Relaxed surfaces of K2Si4O9 (P-1)

Miller indices refer to the conventional cell with roughly a = 5.0 Å, b = 9.4 Å, c = 12.0 Å, alpha = 75.4°, beta = 102.2°, gamma = 73.6°. A slab's termination, or an adsorbate's site, needn't be the most stable one. Unless it was free, the lattice is the bulk crystal's, which may come from another functional.

A (010) slab (8 K, 36 O and 16 Si atoms), relaxed in r2SCAN with the first 32 atoms held:
60
Lattice="5.0522 0 0 2.5433 11.7847 0 0 0 33.2239" pbc="T T F"
O 4.917 10.184 11.985
O 5.499 7.446 12.661
O 2.984 5.851 13.054
Si 4.899 0.447 13.159
O 5.204 1.962 13.378
Si 4.887 10.639 13.523
O 3.426 0.019 13.788
K 2.619 2.873 13.828
O 3.42 11.175 13.933
Si 5.529 7.766 14.233
O 5.206 9.344 14.454
Si 2.974 6.18 14.649
O 1.943 7.474 14.839
O 4.447 6.854 15.005
O 2.664 4.952 15.564
K 2.712 9.728 16.358
K 5.316 4.933 16.866
O 5.364 9.709 17.66
O 3.582 7.807 18.218
O 6.085 7.187 18.385
Si 5.054 8.481 18.575
O 2.823 5.317 18.77
Si 2.499 6.895 18.991
O 4.609 3.486 19.291
K 2.866 0.004 19.396
O 2.059 2.858 19.436
Si 3.141 4.022 19.701
O 0.281 0.915 19.846
Si 0.586 2.429 20.065
O 5.045 8.81 20.17
O 2.53 7.215 20.563
O 3.111 4.477 21.239
K 2.603 1.603 8.701
O 5.164 1.017 9.17
O 5.97 10.852 9.653
O 3.461 10.263 9.771
Si 7.452 11.487 10.005
O 5.216 8.322 10.187
Si 4.896 9.891 10.399
O 1.927 6.444 10.723
O 4.451 5.845 10.864
K 5.257 3.097 10.998
Si 5.531 7.023 11.106
O 2.702 3.894 11.23
Si 2.975 5.428 11.472
O 4.897 0.01 11.6
O 5.64 2.866 21.623
Si 5.053 9.233 21.752
O 5.326 10.767 21.994
Si 2.497 7.638 22.118
K 2.772 11.564 22.226
O 3.577 8.816 22.36
O 6.102 8.217 22.501
Si 3.133 4.77 22.825
O 2.813 6.339 23.037
Si 5.629 3.174 23.219
O 4.567 4.398 23.453
O 2.058 3.809 23.571
O 5.374 1.859 24.054
K 2.883 1.273 24.523

A (001) slab (4 K, 18 O and 8 Si atoms), relaxed in r2SCAN:
30
Lattice="5.0522 0 0 -2.3876 9.0773 0 0 0 27.5863" pbc="T T F"
K 2.406 3.319 8.1
O -0.06 3.312 8.755
Si -0.309 3.514 10.293
O 3.264 4.243 10.502
O 0.732 4.591 11.013
O -0.299 2.175 11.2
O 2.673 8.547 11.249
K 0.025 7.396 11.628
Si 2.184 4.394 11.696
Si 4.753 0.77 12.041
O 2.214 3.091 12.618
O 2.499 5.698 12.602
O 3.272 0.692 12.795
O 0.716 1.051 13.34
Si 2.187 1.7 13.42
Si 2.831 6.01 14.166
O -0.751 6.66 14.246
O 1.746 7.018 14.792
O 2.519 2.012 14.984
O 2.804 4.619 14.968
Si 0.265 6.94 15.545
Si 2.834 3.316 15.89
K -0.059 0.314 15.959
O -0.042 8.241 16.337
O 0.265 5.535 16.387
O -0.767 3.119 16.574
O 1.753 3.467 17.084
Si 0.275 4.197 17.293
O 0.026 4.398 18.831
K 2.611 4.391 19.486

A (10-2) slab (12 K, 54 O and 24 Si atoms), relaxed in r2SCAN with the first 36 atoms held:
90
Lattice="9.4603 0 0 -3.6316 12.7309 0 0 0 28.2429" pbc="T T F"
K 6.791 3.549 11.784
O 2.995 12.665 11.775
O 0.819 4.94 11.982
O 6.433 10.14 12.02
O 4.256 2.415 12.227
K 0.46 11.531 12.218
K 5.346 7.516 12.877
Si 3.521 12.674 13.348
O 4.862 11.751 13.399
O 7.678 1.514 13.53
Si 0.998 4.423 13.498
Si 6.143 10.751 13.534
O 2.241 3.414 13.603
Si 3.574 2.526 13.684
O 2.722 7.811 13.653
O -1.993 11.735 13.772
O 6.281 5.191 13.906
O -0.343 3.649 13.997
O 3.189 1.05 14.246
O 2.394 12.238 14.337
O 1.208 5.694 14.471
O 0.605 1.284 14.64
Si 8.732 2.172 14.559
O 5.953 9.618 14.59
Si 1.848 0.276 14.745
O 4.629 3.184 14.713
Si 2.531 6.678 14.709
O 3.813 5.678 14.844
Si 5.153 4.755 14.895
K 3.328 9.913 15.366
O 8.05 2.283 16.016
K -1.246 5.898 16.025
O 2.242 7.289 16.222
O -1.604 12.489 16.261
K 5.515 1.149 16.459
O 5.679 4.764 16.468
O -0.802 12.378 7.826
K -0.723 9.875 8.003
O 3.546 9.218 8.453
K 4.044 5.376 8.612
O 1.015 1.128 9.14
Si 2.426 0.128 9.228
O 2.954 11.744 9.288
O 1.55 5.544 9.492
O 6.016 9.731 9.473
Si 2.631 10.127 9.521
Si -0.199 1.92 9.675
Si 4.631 8.809 9.671
O 7.781 1.368 9.809
O 4.911 3.279 9.843
O 1.128 9.809 9.784
O 4.894 7.322 10.04
O -0.136 3.441 10.063
O 3.44 0.96 10.2
O -1.679 11.597 10.228
Si 3.788 12.559 10.374
Si 1.24 4.392 10.472
Si 3.809 2.509 10.624
Si -3.074 10.86 10.575
O 5.299 12.062 10.607
O 2.329 3.223 10.683
O 3.67 9.663 10.776
K 1.78 7.573 11.207
K -2.566 9.856 17.036
O 5.005 7.766 17.467
O 0.517 1.475 17.56
Si 8.498 2.189 17.619
O 3.375 5.368 17.636
Si 2.288 6.569 17.668
Si 1.606 0.306 17.771
Si 4.887 4.87 17.869
O -0.594 3.738 18.043
O 0.893 5.832 18.015
O 2.982 1.257 18.18
O 3.781 10.107 18.203
O 7.396 1.419 18.399
O 4.525 3.33 18.434
O -1.913 7.62 18.459
Si 3.045 2.779 18.568
Si 4.044 8.62 18.572
Si 6.044 7.302 18.722
O 2.659 7.698 18.77
O -2.335 11.885 18.751
Si 0.421 4.57 19.015
O 5.721 5.685 18.955
O 1.831 3.57 19.103
K 4.631 12.053 19.631
O 5.129 8.211 19.79
K -0.063 7.554 20.24
O 0.017 5.051 20.417

A (100) slab (12 K, 54 O and 24 Si atoms), relaxed in r2SCAN with the first 37 atoms held:
90
Lattice="9.4603 0 0 2.9826 11.6812 0 0 0 29.7018" pbc="T T F"
O 8.662 10.175 12.402
Si 2.531 1.087 12.582
Si 6.253 6.876 12.58
O 2.623 8.609 12.644
O 2.722 2.633 12.679
O 7.595 7.77 12.799
K 11.197 11.277 12.921
O 6.433 5.42 13.247
O 5.011 7.645 13.239
Si 7.98 9.194 13.484
Si 3.678 8.315 13.829
O 2.242 0.408 14.066
O 6.647 9.864 14.073
K 9.921 6.232 14.392
O 4.063 9.739 14.514
O 5.953 3.195 14.634
Si 6.143 4.741 14.731
O 9.034 8.899 14.669
Si 5.404 10.633 14.733
O 2.995 7.334 14.911
K 3.328 2.834 15.382
O 4.862 5.526 15.364
O 7.467 5.245 15.609
O 10.687 10.866 15.572
Si 9.559 9.847 15.935
Si 3.521 6.199 16
O 5.613 10.801 16.325
O 2.394 5.18 16.363
K 6.77 1.53 16.552
O 8.218 10.519 16.571
O 10.085 8.712 17.023
Si 7.677 5.412 17.201
Si 6.937 11.305 17.203
O 4.145 1.169 17.3
O 4.046 7.146 17.265
O 9.018 6.307 17.42
K 3.16 9.813 17.542
O 6.013 9.603 8.075
O 10.381 10.255 8.221
O 3.338 9.058 8.326
O 5.093 7.082 8.714
K 7.338 1.189 8.777
K 8.647 8.43 8.797
Si 4.821 8.664 8.791
Si 11.581 9.827 9.136
O 2.317 0.234 9.379
Si 6.083 10.518 9.473
O 9.781 2.037 9.636
O 4.495 4.66 9.938
O 12.243 11.11 9.917
O 7.606 10.647 9.994
Si 0.878 0.65 10.111
Si 4.743 6.194 10.081
O 11.039 8.753 10.274
O 5.177 9.38 10.269
K 1.845 4.13 10.613
O 3.461 6.981 10.725
O 6.048 6.596 11.021
O 6.361 0.719 11.154
Si 2.119 7.65 11.361
Si 8.179 11.389 11.372
O 1.224 0.59 11.726
O 10.548 6.56 11.822
K 5.332 3.076 11.87
O 3.851 0.316 12.039
O 7.841 3.999 17.934
O 6.463 6.245 17.863
Si 9.432 7.709 18.076
Si 5.131 6.91 18.413
O 6.682 10.623 18.712
O 8.159 8.402 18.803
K 1.533 4.373 18.864
O 5.503 8.319 19.14
O 6.937 1.865 19.249
O 10.53 7.424 19.275
Si 6.856 9.168 19.345
Si 7.676 3.251 19.441
O 4.498 5.951 19.578
K 4.616 1.174 20.008
Si 4.961 4.514 20.129
O 11.725 9.765 20.124
O 9.037 3.267 20.221
O 6.519 4.333 20.175
O 3.835 3.561 20.526
Si 10.955 8.464 20.454
K 8.447 0.7 21.028
O 7.172 9.403 20.955
O 9.653 8.597 21.481
Si 8.614 9.823 21.523
O 8.964 11.246 21.934

A (12-1) slab (12 K, 54 O and 24 Si atoms), relaxed in r2SCAN with the first 42 atoms held:
90
Lattice="11.7366 0 0 1.3912 11.9682 0 0 0 29.427" pbc="T T F"
K 6.429 2.372 12.154
Si 3.586 5.225 12.441
O 11.171 2.155 12.638
O 3.554 3.607 12.601
O 10.831 8.489 12.716
K 11.012 11.447 12.832
K 3.171 10.541 12.959
O 1.961 1.531 13.075
O 9.238 6.413 13.191
O 1.621 7.865 13.154
Si 9.205 4.794 13.35
K 6.363 7.647 13.637
O 7.724 4.296 13.745
Si 0.459 1.593 13.775
O 3.174 5.868 13.862
Si 10.044 7.661 13.853
Si 2.709 7.412 14.278
O 0.042 0.214 14.375
O 10.254 4.364 14.485
O 3.885 8.42 14.486
O 8.95 8.623 14.549
O 0.639 2.828 14.878
O 5.704 3.031 14.941
O 11.072 7.087 14.942
Si 6.88 4.039 15.149
O 9.547 11.237 15.052
Si 11.282 3.79 15.574
O 6.415 5.583 15.565
O 1.865 7.155 15.682
Si 9.13 9.858 15.652
K 3.226 3.804 15.79
Si 12.12 6.657 16.077
O 12.088 5.038 16.236
O 7.969 3.586 16.273
O 7.628 9.92 16.352
K 6.418 0.91 16.468
K 10.314 0.004 16.595
O 10.495 2.962 16.711
O 6.035 7.844 16.826
O 10.155 9.296 16.789
Si 6.003 6.226 16.986
K 3.16 9.079 17.273
O 1.162 2.317 8.393
K 2.62 0.291 8.754
O 2.779 10.027 9.084
K 9.695 5.151 9.34
O 5.152 6.44 9.271
O 1.826 7.35 9.264
O 0.744 4.842 9.376
Si 0.738 3.137 9.621
Si 2.393 8.801 9.914
O 10.899 2.925 10.126
Si 1.376 6.075 10.143
Si 4.373 6.755 10.535
O 3.656 8.185 10.877
O 1.662 3.032 10.967
O 2.793 5.712 11.009
O 1.13 9.152 11.018
O 3.842 1.341 11.179
O 12.025 6.622 11.252
O 8.849 1.646 11.466
Si 10.085 2.6 11.51
Si 2.796 2.274 11.857
O 9.599 4.172 11.924
O 4.93 6.032 11.959
Si 12.254 8.048 12.016
Si 9.072 3.403 17.411
O 4.66 5.419 17.468
O 11.727 7.279 17.503
Si 6.793 9.177 17.57
Si 11.24 8.851 17.917
O 12.476 9.805 17.961
O 9.3 4.829 18.175
O 5.748 10.11 18.248
O 8.459 2.299 18.409
O 6.796 5.739 18.418
O 5.933 3.266 18.55
O 7.927 8.419 18.46
Si 5.216 4.696 18.892
Si 8.213 5.376 19.284
O 10.427 8.526 19.301
Si 7.196 2.65 19.513
Si 8.851 8.314 19.806
K 11.63 6.3 20.087
O 8.845 6.609 20.051
O 7.763 4.101 20.163
O 4.437 5.011 20.156
O 6.81 1.424 20.343
K 6.969 11.16 20.673
O 8.427 9.134 21.034

A (12-1) slab (20 K, 90 O and 40 Si atoms), relaxed in r2SCAN with the first 42 atoms held:
150
Lattice="11.7366 0 0 1.3912 11.9682 0 0 0 36.6988" pbc="T T F"
K 3.226 3.804 15.79
Si 12.12 6.657 16.077
O 12.088 5.038 16.236
O 7.969 3.586 16.273
O 7.628 9.92 16.352
K 6.418 0.91 16.468
K 10.314 0.004 16.595
O 10.495 2.962 16.711
O 6.035 7.844 16.826
O 10.155 9.296 16.789
Si 6.003 6.226 16.986
K 3.16 9.079 17.273
Si 8.993 3.024 17.411
O 4.521 5.727 17.381
O 11.708 7.299 17.498
Si 6.842 9.092 17.489
Si 11.243 8.844 17.914
O 8.577 1.645 18.011
O 7.051 5.796 18.121
O 12.419 9.852 18.122
O 5.747 10.054 18.184
O 9.173 4.26 18.514
O 2.502 4.462 18.577
O 7.869 8.518 18.578
O 4.953 0.701 18.688
Si 3.677 5.47 18.785
Si 8.079 5.222 19.21
O 3.213 7.015 19.2
O 10.399 8.586 19.318
Si 5.927 11.29 19.288
K 11.76 5.235 19.425
Si 8.918 8.088 19.713
O 4.766 5.018 19.909
O 8.885 6.47 19.872
O 4.426 11.352 19.988
K 3.216 2.342 20.104
K 7.111 1.435 20.231
O 7.292 4.394 20.347
O 6.952 10.728 20.425
O 2.832 9.275 20.462
Si 2.8 7.657 20.622
K 11.694 10.51 20.909
O 1.233 2.444 8.427
K 2.635 0.366 8.738
O 2.893 10.077 9.151
K 9.633 5.189 9.343
O 1.885 7.427 9.283
O 0.755 4.951 9.436
O 5.487 6.609 9.48
Si 0.767 3.245 9.652
Si 2.475 8.85 9.968
O 10.931 2.988 10.132
Si 1.508 6.139 10.175
Si 4.528 6.822 10.642
O 2.996 5.685 10.857
O 1.677 3.135 11.016
O 3.704 8.204 10.95
O 3.832 1.391 11.14
O 1.232 9.205 11.076
O 8.833 1.763 11.442
Si 10.104 2.672 11.512
O 12.356 6.647 11.456
Si 2.828 2.346 11.851
O 9.656 4.252 11.927
K 6.257 2.275 12.068
O 4.953 6.099 12.11
Si 12.389 8.133 12.129
Si 3.591 5.239 12.403
O 11.168 2.165 12.645
O 3.657 3.662 12.56
O 10.871 8.46 12.646
K 10.939 11.626 12.837
K 3.295 10.612 12.922
O 2.026 1.604 13.09
O 9.18 6.462 13.241
Si 9.205 4.826 13.353
O 1.605 8.214 13.417
Si 0.515 1.614 13.729
O 7.721 4.316 13.741
O 2.837 5.905 13.661
K 6.397 7.667 13.843
Si 10.057 7.688 13.837
O 0.111 0.196 14.283
Si 2.701 7.425 14.333
O 10.243 4.405 14.504
O 9.002 8.706 14.506
O 3.982 8.284 14.558
O 0.626 2.814 14.891
O 11.111 7.128 14.913
O 5.698 3.039 14.959
Si 6.886 4.034 15.141
O 9.552 11.287 15.095
Si 11.278 3.789 15.567
O 6.415 5.583 15.568
O 1.898 7.111 15.741
Si 9.142 9.895 15.665
Si 5.779 4.419 21.034
O 1.286 7.203 20.958
O 8.506 8.73 21.131
Si 3.643 10.525 21.132
O 5.369 3.027 21.604
Si 8.034 10.279 21.558
O 9.222 11.274 21.74
O 3.809 7.186 21.786
O 2.558 11.499 21.808
O 10.938 6.03 22.141
O 5.919 5.608 22.193
O 4.677 9.909 22.195
O 1.681 2.15 22.416
Si 12.219 6.889 22.366
Si 4.864 6.626 22.862
K 8.523 6.647 22.856
Si 1.278 0.732 22.97
O 12.083 8.409 23.038
O 7.199 9.997 22.958
O 1.579 6.1 23.282
Si 5.716 9.488 23.346
O 5.74 7.851 23.458
O 11.503 0.741 23.609
K 11.626 3.701 23.777
K 3.982 2.688 23.862
O 2.361 0.18 24.054
O 4.049 5.854 24.053
O 11.263 10.651 24.139
Si 11.329 9.075 24.296
K 7.272 0.07 24.631
Si 2.532 6.181 24.57
O 9.968 8.215 24.588
Si 10.702 0 24.848
O 5.264 10.062 24.772
O 2.565 7.667 25.243
Si 4.817 11.642 25.187
O 4.696 0.582 25.257
O 9.698 0.955 25.558
O 1.951 5.109 25.623
O 11.216 6.11 25.749
O 1.507 11.179 25.683
O 11.924 8.628 25.841
Si 10.393 7.492 26.057
Si 1.676 8.175 26.524
O 3.99 11.326 26.567
Si 0.709 5.463 26.731
Si 2.417 11.069 27.046
O 9.434 7.704 27.219
O 2.429 9.363 27.262
O 1.299 6.886 27.415
K 5.288 9.125 27.356
O 12.027 4.237 27.548
K 10.894 1.979 27.96
O 1.951 11.87 28.272

A (121) slab (12 K, 54 O and 24 Si atoms), relaxed in r2SCAN:
90
Lattice="11.7366 0 0 -3.9402 11.6528 0 0 0 26.387" pbc="T T F"
O -1.546 8.361 7.676
O 1.224 7.692 7.919
K 8.738 3.955 8.026
O 3.615 6.396 8.217
O 8.328 6.388 8.375
Si -0.125 8.297 8.475
Si -2.429 7.494 8.789
O 5.426 0.384 8.927
Si 2.298 6.79 8.893
O 4.096 11.303 8.948
K 5.81 7.364 8.976
O 6.415 9.961 8.979
Si 6.977 0.776 9.193
O 0.033 9.754 9.153
O 7.3 2.241 9.538
O 1.321 5.575 9.466
O -0.823 7.066 9.493
O -1.135 4.368 9.719
K -3.328 11.262 9.85
Si 5.352 10.605 9.926
Si 0.805 10.926 9.94
O 8.837 8.52 9.974
Si -0.169 5.53 10.071
O 2.381 7.778 10.243
O 4.485 9.39 10.741
O 2.105 10.384 10.698
O 3.726 0 10.951
O 9.766 0.025 11.001
Si 2.957 9.032 11.054
K 9.473 2.542 11.357
K 5.617 3.35 11.517
Si 8.45 8.237 11.523
O 6.949 7.699 11.626
O -0.041 5.796 11.705
O 4.999 5.838 11.811
O -2.202 7.223 12.144
O -3.153 9.666 12.288
Si 3.864 0.23 12.61
Si 6.092 6.644 12.574
O 2.658 8.781 12.629
Si -1.204 6.134 12.778
O 4.348 1.65 13.041
K 2.603 6.037 12.995
O 0.827 10.644 13.13
O 9.733 4.806 13.224
O -1.62 11.597 13.163
O 7.706 3.1 13.346
O 7.287 5.758 13.257
K 5.511 10.366 13.392
Si -2.419 10.269 13.609
Si 8.19 4.52 13.777
O 5.456 7.622 13.759
Si 2.022 9.759 13.813
O -0.469 6.737 14.099
O -1.421 9.18 14.243
O 3.114 10.565 14.576
O -3.581 10.606 14.682
O 1.164 8.703 14.761
K 6.437 1.4 14.87
Si -0.336 8.166 14.864
K 2.581 2.208 15.03
Si 5.156 7.37 15.333
O 2.288 4.725 15.386
O 8.328 4.75 15.436
O 3.629 7.013 15.646
O 6.009 6.019 15.689
O 5.733 8.625 16.144
Si -3.454 10.873 16.316
Si 7.309 5.477 16.447
O -0.724 7.883 16.413
K -0.295 5.141 16.537
Si 2.762 5.798 16.461
O 1.453 0.383 16.668
O 4.754 2.509 16.849
O -2.8 9.337 16.894
O 6.793 10.828 16.921
Si 5.077 3.974 17.194
O 8.081 6.649 17.234
O 4.018 5.1 17.439
O 1.699 6.442 17.408
K 2.304 9.039 17.411
O 6.628 4.366 17.46
Si 5.815 9.613 17.494
Si -1.194 8.909 17.598
Si 8.238 8.106 17.912
O -0.214 10.015 18.012
O 4.498 10.007 18.17
K 3.316 0.795 18.361
O 6.889 8.711 18.468
O -2.077 8.042 18.711

A (1-11) slab (16 K, 72 O and 32 Si atoms), relaxed in r2SCAN with the first 46 atoms held:
120
Lattice="11.9142 0 0 -1.9826 13.8795 0 0 0 29.3393" pbc="T T F"
O -0.359 6.674 12.294
Si 6.406 10.263 12.425
O 4.386 12.994 12.432
Si 5.759 5.332 12.572
O 3.789 8.171 12.64
K 7.432 1.994 12.851
O 7.866 9.917 13.02
O 7.247 5.878 13.086
O 1.259 8.653 13.231
O 1.877 12.691 13.165
K 3.675 2.696 13.4
O 5.335 10.398 13.611
Si 3.365 13.237 13.679
O 4.738 5.575 13.819
Si 2.718 8.306 13.826
O 9.483 11.895 13.957
O 5.369 0.814 14.24
Si 8.719 10.574 14.29
O 8.637 4.148 14.497
Si 8.036 5.643 14.476
O 9.236 6.739 14.541
K 0.254 5.432 14.648
O 2.635 6.928 14.659
O 9.761 9.344 14.68
K 0.229 10.84 14.692
O 3.161 9.533 14.798
O 3.759 12.124 14.843
Si 4.361 10.629 14.864
Si 3.677 5.698 15.049
O 9.01 1.579 15.099
O 2.913 4.377 15.382
Si 9.679 7.966 15.513
O 7.659 10.696 15.52
Si 9.032 3.035 15.66
O 7.062 5.873 15.729
K 8.722 13.576 15.94
O -0.776 7.619 16.108
O 10.52 3.581 16.175
O 4.531 6.355 16.32
O 5.149 10.393 16.253
K 6.947 0.398 16.488
O 8.607 8.101 16.699
Si 6.637 10.94 16.768
O 8.01 3.278 16.907
Si 5.99 6.009 16.915
O 0.841 9.598 17.045
O 2.364 13.041 8.327
O 1.921 8.493 8.399
K 7.405 1.151 8.646
O 4.939 1.654 9.07
Si 3.864 0.547 9.169
O 2.31 0.837 9.344
O -0.15 10.148 9.396
O 2.229 5.899 9.484
Si 2.47 7.411 9.549
Si 1.314 9.562 9.457
Si 2.928 12.208 9.607
K 4.205 4.069 9.839
O 2.422 10.698 9.755
O 4.49 12.339 9.892
O 3.913 8.016 10.017
O 0.035 1.684 10.579
K 0.35 4.409 10.631
O 9.513 11.099 10.574
Si 1.588 1.569 10.736
O 1.354 8.314 10.674
O 2.096 13.257 10.65
Si -0.964 10.625 10.805
O 8.184 0.288 10.858
O 2.398 2.873 11.125
Si 5.424 12.859 11.194
O 5.388 6.433 11.405
Si 4.771 7.915 11.388
O 5.974 9 11.469
O 0.162 11.613 11.535
O 6.415 11.607 11.552
K 8.831 13.39 11.572
K 8.828 7.802 11.738
O -0.819 9.243 11.735
O 2.014 0.381 11.918
Si 0.946 12.968 11.872
O 5.773 3.874 12.029
Si 0.271 8.086 12.044
Si 0.212 8.186 17.296
O 6.624 12.398 17.31
O 0.451 2.011 17.421
Si -0.464 3.304 17.468
O 1.301 7.029 17.604
K 3.569 8.469 17.601
K 3.566 2.882 17.767
O 0.321 4.659 17.804
O 5.981 4.665 17.787
O 6.423 7.272 17.87
O 7.009 9.839 17.934
Si 7.626 8.356 17.952
Si 6.973 3.413 18.146
O 9.998 13.398 18.214
O 6.195 2.104 18.481
Si 1.447 5.647 18.534
Si 0.877 0.823 18.604
O 10.3 3.015 18.689
O -0.872 7.958 18.665
K 0.133 11.862 18.708
O 2.43 0.709 18.76
O 2.884 5.173 18.765
O 8.484 8.256 19.323
O 7.907 3.933 19.448
K 8.192 12.203 19.5
O 9.974 5.574 19.584
Si 9.468 4.064 19.732
Si 9.927 8.861 19.79
O 0.633 6.124 19.943
Si -0.831 6.71 19.882
O 10.168 10.373 19.855
O 0.155 1.556 19.995
Si 10.516 1.846 20.17
O 9.441 0.738 20.27
K 6.975 1.241 20.693
O 10.476 7.779 20.94
O 10.032 3.231 21.013

A (110) slab (12 K, 54 O and 24 Si atoms), relaxed in r2SCAN with the first 32 atoms held:
90
Lattice="9.386 0 0 4.3752 11.2341 0 0 0 29.9695" pbc="T T F"
O 8.922 9.829 12.502
O 5.359 10.709 12.624
O 2.985 7.418 13.097
K 5.839 7.984 13.191
Si 7.701 2.458 13.387
O 8.058 3.977 13.364
O 8.987 1.481 13.608
Si 0.958 0.61 13.843
O 2.261 1.461 13.978
K 10.73 4.009 14.026
Si 9.196 9.697 14.087
O 10.523 8.837 14.357
Si 11.792 7.873 14.534
O 6.616 2.098 14.587
O 9.41 11.196 14.68
O 7.925 8.99 14.785
O 5.07 10.905 15.184
O 3.586 8.699 15.289
Si 6.215 0.788 15.436
O 11.39 6.563 15.382
O 11.859 11.058 15.613
K 7.277 4.652 15.944
Si 13.186 10.198 15.882
O 6.36 7.2 15.991
Si 7.663 8.051 16.127
O 9.019 7.18 16.361
O 9.949 4.683 16.605
Si 10.306 6.203 16.583
K 2.782 0.677 16.779
O 5.636 1.243 16.873
O 7.637 9.186 17.346
O 4.074 10.066 17.467
O 3.122 0.128 8.031
O 0.619 1.507 8.108
K 7.046 8.755 8.187
O 4.746 7.34 8.562
Si 2.009 0.867 8.788
O 9.918 4.32 8.76
K 3.062 5.018 8.891
O 12.442 9.455 8.934
Si 10.071 2.825 9.118
O 6.843 0.769 9.49
O 2.223 2.328 9.645
Si 3.91 8.138 9.583
Si 11.5 10.41 9.787
O 5.835 11.142 10.06
O 8.937 2.422 10.328
O 10.205 9.701 10.33
O 12.202 7.269 10.415
O 7.884 8.236 10.589
Si 7.777 1.414 10.681
O 4.749 8.869 10.839
K 8.69 5.302 10.946
O 12.689 11.023 11.012
Si 4.919 10.431 11.113
Si 9.186 8.758 11.254
K 3.764 1.292 11.811
O 11.371 5.208 11.847
Si 11.518 6.757 11.807
O 10.075 7.541 11.874
O 6.959 1.891 11.976
O 11.048 6.77 17.994
O 7.931 1.12 18.096
O 6.635 3.453 18.123
Si 6.489 1.904 18.163
K 4.857 7.369 18.159
Si 13.196 11.137 18.715
Si 8.077 9.464 18.857
K 9.317 3.359 19.023
O 9.693 8.872 18.957
O 8.247 11.026 19.131
Si 10.23 7.247 19.289
O 0.736 0.425 19.38
O 5.805 1.392 19.555
O 9.07 6.239 19.641
O 12.177 10.194 19.639
O 7.16 8.753 19.91
Si 10.882 9.485 20.182
O 6.398 6.332 20.325
Si 4.711 0.523 20.386
O 11.164 7.892 20.48
Si 7.935 5.836 20.852
O 9.94 10.44 21.035
K 5.558 3.643 21.078
O 8.089 4.341 21.21
Si 6.612 7.794 21.181
O 3.875 1.321 21.408
K 5.95 11.14 21.783
O 8.002 7.154 21.862
O 5.498 8.533 21.939

A (110) slab (20 K, 90 O and 40 Si atoms), relaxed in r2SCAN with the first 32 atoms held:
150
Lattice="9.386 0 0 4.3752 11.2341 0 0 0 39.6566" pbc="T T F"
O 7.637 9.186 17.346
O 4.074 10.066 17.467
O 11.085 6.774 17.94
K 4.553 7.341 18.034
Si 6.416 1.815 18.23
O 6.772 3.334 18.208
O 7.702 0.838 18.452
Si 13.434 11.2 18.686
O 0.976 0.817 18.822
K 9.444 3.366 18.869
Si 7.91 9.053 18.931
O 9.238 8.194 19.201
O 5.331 1.455 19.431
Si 10.507 7.229 19.377
O 8.125 10.552 19.524
O 6.64 8.347 19.629
O 13.171 10.262 20.028
O 11.687 8.056 20.133
O 10.105 5.919 20.226
Si 4.93 0.145 20.279
O 10.574 10.414 20.456
Si 11.901 9.555 20.726
K 5.992 4.009 20.787
O 5.075 6.557 20.835
Si 6.378 7.408 20.97
O 7.734 6.537 21.205
O 8.664 4.04 21.449
Si 9.02 5.559 21.426
K 1.497 0.033 21.622
O 4.351 0.6 21.716
O 6.352 8.543 22.19
O 12.175 9.422 22.311
O 3.13 0.04 8.092
O 0.641 1.429 8.138
K 7.053 8.685 8.178
O 4.746 7.297 8.566
O 9.953 4.271 8.709
Si 2.03 0.81 8.839
K 3.088 4.995 8.836
O 12.444 9.414 8.937
Si 10.102 2.783 9.101
O 6.888 0.738 9.443
O 2.254 2.303 9.635
Si 3.913 8.101 9.586
Si 11.521 10.387 9.788
O 5.871 11.145 10.163
O 8.957 2.415 10.311
O 12.196 7.229 10.406
O 10.225 9.714 10.372
Si 7.796 1.4 10.643
O 7.915 8.219 10.569
O 4.754 8.832 10.837
K 8.714 5.287 10.899
O 12.705 11.008 11.01
Si 4.926 10.384 11.159
Si 9.19 8.759 11.267
K 3.755 1.266 11.808
Si 11.514 6.745 11.808
O 6.925 1.91 11.891
O 11.351 5.199 11.878
O 10.082 7.544 11.895
O 8.886 9.814 12.526
O 5.336 10.601 12.691
O 3.003 7.426 13.074
Si 7.656 2.448 13.318
O 8.008 3.965 13.336
K 5.837 7.848 13.296
O 8.926 1.422 13.474
Si 0.904 0.589 13.822
O 2.198 1.451 13.925
K 10.695 3.976 14.03
Si 9.18 9.677 14.102
O 10.541 8.872 14.378
O 6.567 2.038 14.492
Si 11.8 7.884 14.51
O 9.35 11.168 14.731
O 7.918 8.942 14.786
O 5.021 10.973 15.213
O 3.6 8.717 15.265
Si 6.179 0.777 15.422
O 11.396 6.583 15.375
O 11.825 11.057 15.629
K 7.291 4.627 15.941
Si 13.16 10.208 15.889
O 6.364 7.174 16.016
Si 7.665 8.031 16.144
O 9.02 7.164 16.377
O 9.971 4.68 16.598
Si 10.32 6.202 16.576
K 2.769 0.68 16.766
O 5.637 1.282 16.857
O 9.799 6.092 22.8
K 3.282 6.694 22.891
Si 5.116 1.173 23.08
O 5.465 2.694 23.059
O 6.417 0.21 23.28
Si 12.146 10.577 23.512
O 9.072 0.201 23.641
K 8.146 2.747 23.716
Si 6.651 8.4 23.768
O 7.986 7.552 24.028
Si 9.258 6.597 24.234
O 4.04 0.791 24.281
O 5.404 7.636 24.444
O 6.826 9.891 24.391
O 10.461 7.44 24.925
O 11.894 9.667 24.87
Si 8.012 10.724 25.147
O 8.869 5.336 25.164
O 9.271 9.737 25.278
K 4.741 3.398 25.627
Si 10.631 8.931 25.555
O 3.852 5.924 25.731
Si 5.147 6.785 25.835
O 6.51 5.953 26.183
O 7.429 3.41 26.321
Si 7.781 4.927 26.339
K 4.588 10.761 26.36
O 7.422 11.183 26.582
O 5.09 8.008 26.965
O 10.926 8.795 27.131
Si 3.922 0.629 27.849
O 4.085 2.175 27.779
O 8.512 5.464 27.765
K 11.681 6.108 27.848
O 9.73 11.064 27.762
Si 10.621 9.849 28.39
Si 5.499 8.224 28.498
O 7.107 7.601 28.646
K 6.722 2.088 28.758
O 5.671 9.777 28.819
Si 7.64 5.975 29.014
O 11.897 10.389 29.087
O 3.241 0.146 29.25
O 6.479 4.96 29.345
O 9.587 8.895 29.285
O 4.554 7.464 29.493
Si 8.291 8.221 29.869
O 3.796 5.072 30.021
Si 6.513 10.508 30.07
O 8.548 6.636 30.214
Si 5.335 4.591 30.555
O 7.367 9.195 30.719
K 2.962 2.379 30.821
Si 4.021 6.565 30.818
O 5.484 3.103 30.947
O 1.304 0.078 31.09
O 5.409 5.945 31.519
K 12.759 9.923 31.479
O 2.92 7.334 31.564
